Relaxed crystal structures

Sc4OsCl4 (C2/c), relaxed in r2SCAN:
{"group": "C2/c", "cell": {"a": 11.405, "b": 11.264, "c": 6.147, "beta": 90.75}, "sites": [["Sc", "8f", 0.0774, 0.1821, 0.484], ["Sc", "8f", 0.1804, 0.0772, 0.0134], ["Os", "4e", 0, 0.9903, 0.25], ["Cl", "8f", 0.1206, 0.3025, 0.1014], ["Cl", "8f", 0.1942, 0.3867, 0.6024]]}

Y4OsBr4 (C2/c), relaxed in r2SCAN:
{"group": "C2/c", "cell": {"a": 12.647, "b": 12.497, "c": 6.594, "beta": 90.77}, "sites": [["Y", "8f", 0.0754, 0.1753, 0.4893], ["Y", "8f", 0.1737, 0.0756, 0.0099], ["Os", "4e", 0, 0.9946, 0.25], ["Br", "8f", 0.1186, 0.3028, 0.0931], ["Br", "8f", 0.1962, 0.3873, 0.5948]]}

KOsO3N (Cc), relaxed in r2SCAN:
{"group": "Cc", "cell": {"a": 8.025, "b": 12.858, "c": 5.719, "beta": 135.1}, "sites": [["K", "4a", 0, 0.626, 0.25], ["Os", "4a", 0.0078, 0.1295, 0.2632], ["O", "4a", 0.1192, 0.2034, 0.1436], ["O", "4a", 0.8786, 0.2065, 0.3507], ["O", "4a", 0.2302, 0.0521, 0.6023], ["N", "4a", 0.7963, 0.0518, 0.9459]]}

CsOsO3N (C2/m), relaxed in r2SCAN:
{"group": "I2/m", "cell": {"a": 5.726, "b": 5.984, "c": 14.555, "beta": 90.75}, "sites": [["Cs", "4i", 0.293, 0, 0.625], ["Os", "4i", 0.2974, 0, 0.1262], ["O", "4i", 0.5852, 0, 0.1672], ["N", "4i", 0.1173, 0, 0.2162], ["O", "8j", 0.2439, 0.2397, 0.0616]]}

CsOsO3N (C2/m), relaxed in PBE:
{"group": "I2/m", "cell": {"a": 6.001, "b": 6.115, "c": 14.97, "beta": 89.6}, "sites": [["Cs", "4i", 0.2888, 0, 0.625], ["Os", "4i", 0.2758, 0, 0.1256], ["O", "4i", 0.5428, 0, 0.1731], ["N", "4i", 0.0834, 0, 0.2088], ["O", "8j", 0.2361, 0.2366, 0.0613]]}

Cs2OsO4F2 (Cmc21), relaxed in r2SCAN:
{"group": "Cmc2_1", "cell": {"a": 6.423, "b": 11.024, "c": 9.99}, "sites": [["Cs", "4a", 0, 0.3207, 0.895], ["Cs", "4a", 0, -0.0006, 0.6285], ["Os", "4a", 0, 0.3482, 0.2984], ["O", "8b", 0.2092, 0.4063, 0.3869], ["O", "4a", 0, 0.1989, 0.3597], ["O", "4a", 0, 0.4532, 0.1657], ["F", "8b", 0.2123, 0.267, 0.1687]]}

La4OsI4 (C2/c), relaxed in r2SCAN:
{"group": "C2/c", "cell": {"a": 14.348, "b": 14.341, "c": 6.777, "beta": 91.09}, "sites": [["La", "8f", 0.0751, 0.1618, 0.5019], ["La", "8f", 0.1617, 0.075, 0.0063], ["Os", "4e", 0, 1.0001, 0.25], ["I", "8f", 0.1072, 0.2964, 0.0078], ["I", "8f", 0.2036, 0.3929, 0.5122]]}

La4OsBr4 (C2/c), relaxed in r2SCAN:
{"group": "C2/c", "cell": {"a": 13.451, "b": 13.386, "c": 6.776, "beta": 90.96}, "sites": [["La", "8f", 0.0773, 0.1737, 0.4956], ["La", "8f", 0.1728, 0.0774, 0.0054], ["Os", "4e", 0, 0.9992, 0.25], ["Br", "8f", 0.1129, 0.2987, 0.0498], ["Br", "8f", 0.202, 0.3882, 0.5535]]}

La2Y2OsI4 (C2/c), relaxed in r2SCAN:
{"group": "C2/c", "cell": {"a": 14.769, "b": 13.858, "c": 6.641, "beta": 95.13}, "sites": [["La", "8f", 0.0733, 0.1707, 0.5114], ["Y", "8f", 0.1476, 0.0679, 0.0309], ["Os", "4e", 0, 0.9996, 0.25], ["I", "8f", 0.1153, 0.2925, 0.025], ["I", "8f", 0.2154, 0.4001, 0.5466]]}

Ac4OsBr4 (C2/c), relaxed in r2SCAN:
{"group": "C2/c", "cell": {"a": 13.939, "b": 13.883, "c": 7.067, "beta": 90.19}, "sites": [["Ac", "8f", 0.0762, 0.1745, 0.4949], ["Ac", "8f", 0.1738, 0.0763, 0.0014], ["Os", "4e", 0, 0.9995, 0.25], ["Br", "8f", 0.1151, 0.2978, 0.0509], ["Br", "8f", 0.2028, 0.3856, 0.5516]]}

La2Y2OsBr4 (C2/c), relaxed in r2SCAN:
{"group": "C2/c", "cell": {"a": 13.244, "b": 12.871, "c": 6.654, "beta": 93.83}, "sites": [["La", "8f", 0.0769, 0.1816, 0.5032], ["Y", "8f", 0.1665, 0.0735, 0.0248], ["Os", "4e", 0, 0.9981, 0.25], ["Br", "8f", 0.1258, 0.2995, 0.0621], ["Br", "8f", 0.2027, 0.3996, 0.5709]]}
